Relaxed surfaces of NaMn3S6 (P-3m1)

Miller indices refer to the conventional cell with roughly a = 3.4 Å, c = 19.0 Å. A slab's termination, or an adsorbate's site, needn't be the most stable one. Unless it was free, the lattice is the bulk crystal's, which may come from another functional.

A (0001) slab (3 Mn, 1 Na and 6 S atoms, net moment 10 μB), relaxed in r2SCAN+rVV10 with the first 4 atoms held:
10
Lattice="3.4394 0 0 -1.7197 2.9786 0 0 0 29.4983" pbc="T T F"
Na 0 0 12.05
S 0 1.986 14.019
Mn 0 0 15.41
S 1.72 0.993 16.69
S 0 1.986 7.402
Mn 0 0 8.686
S 1.72 0.993 10.077
S 0 1.986 19.543
Mn 0 0 20.818
S 1.72 0.993 22.095
